Relaxed structures from a DFT study of CN adsorbed on Al-terminated Al3Ta(110)

They can include metastable forms and reference structures, such as a clean host or a free molecule. Learned potentials proposed many of the starting structures, and made any amorphous part.

A slab (Al66CNTa18), relaxed in rev-vdW-DF2 with the first 48 atoms held:
86
Lattice="10.8783 0 0 -2.7196 12.8247 0 0 0 25" pbc="T T F"
Al 1.36 2.138 6
Al 4.079 2.138 6
Al 6.799 2.138 6
Al 9.518 2.138 6
Al -1.36 6.412 6
Al 1.36 6.412 6
Al 4.079 6.412 6
Al 6.799 6.412 6
Al -1.36 10.687 6
Al 1.36 10.687 6
Al 4.079 10.687 6
Al 6.799 10.687 6
Al 0 0 7.36
Ta 2.72 0 7.36
Al 5.439 0 7.36
Ta 8.159 0 7.36
Ta 0 4.275 7.36
Al 2.72 4.275 7.36
Ta 5.439 4.275 7.36
Al 8.159 4.275 7.36
Al 0 8.55 7.36
Ta 2.72 8.55 7.36
Al 5.439 8.55 7.36
Ta 8.159 8.55 7.36
Al 1.36 2.138 8.72
Al 4.079 2.138 8.72
Al 6.799 2.138 8.72
Al 9.518 2.138 8.72
Al -1.36 6.412 8.72
Al 1.36 6.412 8.72
Al 4.079 6.412 8.72
Al 6.799 6.412 8.72
Al -1.36 10.687 8.72
Al 1.36 10.687 8.72
Al 4.079 10.687 8.72
Al 6.799 10.687 8.72
Ta 0 0 10.079
Al 2.72 0 10.079
Ta 5.439 0 10.079
Al 8.159 0 10.079
Al 0 4.275 10.079
Ta 2.72 4.275 10.079
Al 5.439 4.275 10.079
Ta 8.159 4.275 10.079
Ta 0 8.55 10.079
Al 2.72 8.55 10.079
Ta 5.439 8.55 10.079
Al 8.159 8.55 10.079
Al 1.363 2.134 11.409
Al 4.078 2.132 11.408
Al 6.796 2.128 11.409
Al 9.52 2.131 11.41
Al 1.353 6.41 11.419
Al 4.086 6.408 11.419
Al 6.809 6.407 11.448
Al 9.51 6.408 11.446
Al -1.351 10.703 11.404
Al 1.364 10.691 11.413
Al 4.076 10.692 11.415
Al 6.791 10.703 11.405
Ta 2.722 0.009 12.785
Ta 8.16 0.013 12.792
Ta 0.001 4.259 12.767
Ta 5.439 4.255 12.768
Ta 2.723 8.568 12.773
Ta 8.16 8.581 12.831
Al 8.16 4.233 12.916
Al 0.003 0.029 13.007
Al 5.439 0.005 13.013
Al 2.721 4.276 13.002
Al 0.025 8.556 13.01
Al 5.418 8.553 13.009
Al 1.363 2.144 14.047
Al 4.082 2.141 14.044
Al -1.345 10.735 14.042
Al 6.789 10.735 14.044
Al 6.794 2.141 14.059
Al 9.523 2.144 14.06
Al 1.402 6.424 14.061
Al 4.038 6.423 14.063
Al 1.369 10.699 14.055
Al 4.074 10.7 14.056
Al -1.203 6.227 14.169
Al 6.641 6.221 14.172
C 8.157 7.657 14.64
N 8.157 6.685 15.459

A slab (Al66CNTa18), relaxed in rev-vdW-DF2 with the first 48 atoms held:
86
Lattice="10.8783 0 0 -2.7196 12.8247 0 0 0 25" pbc="T T F"
Al 1.36 2.138 6
Al 4.079 2.138 6
Al 6.799 2.138 6
Al 9.518 2.138 6
Al -1.36 6.412 6
Al 1.36 6.412 6
Al 4.079 6.412 6
Al 6.799 6.412 6
Al -1.36 10.687 6
Al 1.36 10.687 6
Al 4.079 10.687 6
Al 6.799 10.687 6
Al 0 0 7.36
Ta 2.72 0 7.36
Al 5.439 0 7.36
Ta 8.159 0 7.36
Ta 0 4.275 7.36
Al 2.72 4.275 7.36
Ta 5.439 4.275 7.36
Al 8.159 4.275 7.36
Al 0 8.55 7.36
Ta 2.72 8.55 7.36
Al 5.439 8.55 7.36
Ta 8.159 8.55 7.36
Al 1.36 2.138 8.72
Al 4.079 2.138 8.72
Al 6.799 2.138 8.72
Al 9.518 2.138 8.72
Al -1.36 6.412 8.72
Al 1.36 6.412 8.72
Al 4.079 6.412 8.72
Al 6.799 6.412 8.72
Al -1.36 10.687 8.72
Al 1.36 10.687 8.72
Al 4.079 10.687 8.72
Al 6.799 10.687 8.72
Ta 0 0 10.079
Al 2.72 0 10.079
Ta 5.439 0 10.079
Al 8.159 0 10.079
Al 0 4.275 10.079
Ta 2.72 4.275 10.079
Al 5.439 4.275 10.079
Ta 8.159 4.275 10.079
Ta 0 8.55 10.079
Al 2.72 8.55 10.079
Ta 5.439 8.55 10.079
Al 8.159 8.55 10.079
Al 1.356 2.136 11.426
Al 4.075 2.135 11.411
Al 6.802 2.135 11.415
Al 9.523 2.137 11.424
Al 1.361 6.407 11.415
Al 4.08 6.415 11.411
Al 6.799 6.417 11.412
Al 9.518 6.408 11.414
Al -1.36 10.69 11.414
Al 1.361 10.684 11.41
Al 4.078 10.684 11.412
Al 6.799 10.69 11.413
Ta 2.727 0.001 12.776
Ta 0.001 4.262 12.751
Ta 5.44 4.284 12.785
Ta 2.722 8.548 12.789
Ta 8.157 8.56 12.797
Ta 5.434 12.823 12.776
Al 0.004 0.044 12.972
Al 2.713 4.259 13.024
Al 8.164 4.267 13.023
Al 0.001 8.547 13.009
Al 5.439 8.555 12.999
Al 2.721 12.818 12.995
Al 4.106 2.123 14.044
Al 4.071 6.411 14.047
Al 6.807 6.415 14.048
Al 1.357 10.693 14.047
Al 4.079 10.692 14.047
Al 6.801 10.704 14.05
Al 6.785 2.126 14.052
Al -1.345 6.398 14.05
Al 1.346 6.393 14.05
Al -1.354 10.705 14.052
Al 1.422 2.132 14.176
Al 9.458 2.131 14.153
C -0.222 1.997 15.805
N 0.884 1.959 16.234

A slab (Al66CNTa18), relaxed in rev-vdW-DF2 with the first 48 atoms held:
86
Lattice="10.8783 0 0 -2.7196 12.8247 0 0 0 25" pbc="T T F"
Al 1.36 2.138 6
Al 4.079 2.138 6
Al 6.799 2.138 6
Al 9.518 2.138 6
Al -1.36 6.412 6
Al 1.36 6.412 6
Al 4.079 6.412 6
Al 6.799 6.412 6
Al -1.36 10.687 6
Al 1.36 10.687 6
Al 4.079 10.687 6
Al 6.799 10.687 6
Al 0 0 7.36
Ta 2.72 0 7.36
Al 5.439 0 7.36
Ta 8.159 0 7.36
Ta 0 4.275 7.36
Al 2.72 4.275 7.36
Ta 5.439 4.275 7.36
Al 8.159 4.275 7.36
Al 0 8.55 7.36
Ta 2.72 8.55 7.36
Al 5.439 8.55 7.36
Ta 8.159 8.55 7.36
Al 1.36 2.138 8.72
Al 4.079 2.138 8.72
Al 6.799 2.138 8.72
Al 9.518 2.138 8.72
Al -1.36 6.412 8.72
Al 1.36 6.412 8.72
Al 4.079 6.412 8.72
Al 6.799 6.412 8.72
Al -1.36 10.687 8.72
Al 1.36 10.687 8.72
Al 4.079 10.687 8.72
Al 6.799 10.687 8.72
Ta 0 0 10.079
Al 2.72 0 10.079
Ta 5.439 0 10.079
Al 8.159 0 10.079
Al 0 4.275 10.079
Ta 2.72 4.275 10.079
Al 5.439 4.275 10.079
Ta 8.159 4.275 10.079
Ta 0 8.55 10.079
Al 2.72 8.55 10.079
Ta 5.439 8.55 10.079
Al 8.159 8.55 10.079
Al 1.358 2.139 11.413
Al 4.079 2.132 11.415
Al 6.796 2.136 11.414
Al 9.518 2.141 11.412
Al -1.357 6.413 11.414
Al 1.36 6.418 11.415
Al 4.081 6.411 11.413
Al 6.8 6.408 11.412
Al -1.359 10.691 11.398
Al 4.078 10.684 11.399
Al 6.799 10.687 11.408
Al 1.36 10.687 11.456
Ta -0.002 4.281 12.793
Ta 5.441 4.269 12.793
Ta 2.736 8.557 12.771
Ta 8.162 8.551 12.785
Ta -0.016 12.818 12.771
Ta 5.435 12.823 12.785
Al 10.869 0.01 12.99
Al 2.72 4.275 13.011
Al 8.159 4.275 13.001
Al 5.448 8.54 12.99
Al 0.018 8.593 13.025
Al 2.702 12.782 13.025
Al -1.376 10.714 14.027
Al 4.096 10.661 14.027
Al 6.799 10.687 14.047
Al 1.365 2.126 14.051
Al 4.07 2.119 14.055
Al 6.791 2.13 14.051
Al 9.518 2.139 14.053
Al -1.352 6.42 14.051
Al 1.37 6.431 14.055
Al 4.074 6.424 14.051
Al 6.799 6.411 14.053
Al 1.36 10.687 14.273
C 1.355 10.684 16.244
N 1.35 10.681 17.413
